Relaxed structures: NaHgH3

In NaHgH3, every Na atom was replaced by Rb, Ag or Au. Each began in the structure of NaHgH3, and the atoms and the lattice relaxed within its symmetry.

RbHgH3 (Pm-3m), unstable to distortion according to a learned potential, relaxed in PBEsol (Quantum ESPRESSO):
{"group": "Pm-3m", "cell": {"a": 4.115}, "sites": [["H", "3c", 0, 0.5, 0.5], ["Hg", "1b", 0.5, 0.5, 0.5], ["Rb", "1a", 0, 0, 0]]}

AgHgH3 (Pm-3m), held on the lattice of NaHgH3, relaxed in PBEsol (Quantum ESPRESSO):
{"group": "Pm-3m", "cell": {"a": 3.938}, "sites": [["Ag", "1a", 0, 0, 0], ["H", "3c", 0, 0.5, 0.5], ["Hg", "1b", 0.5, 0.5, 0.5]]}
